Relaxed structures from a DFT study of gaseous Si(SH)2; name: bis(sulfanyl)silicon

They can include metastable forms and fragments. An ion may have rearranged or come apart. Learned potentials proposed many of the starting structures.

The neutral form of Si(SH)2 (2 H, 2 S and 1 Si atoms, singlet), relaxed in ωB97X-D3(BJ):
5
pbc="F F F"
Si -0.457 -0.605 -0.2
S 1.653 -0.389 -0.028
H 1.906 -1.655 -0.382
S -0.888 1.403 0.359
H -2.214 1.247 0.251

The cation of Si(SH)2 (2 H, 2 S and 1 Si atoms, charge +1, doublet), relaxed in ωB97X-D3(BJ):
5
pbc="F F F"
Si -0.267 -0.301 -0.099
S 1.756 -0.622 -0.1
H 1.638 -1.918 -0.449
S -0.913 1.578 0.396
H -2.215 1.262 0.253

The anion of Si(SH)2 (2 H, 2 S and 1 Si atoms, charge -1, doublet), relaxed in ωB97X-D3(BJ):
5
pbc="F F F"
Si -0.846 -1.075 -0.669
S 1.345 -0.567 -0.848
H 1.626 -0.451 0.458
S -1.373 0.531 0.826
H -0.752 1.562 0.232
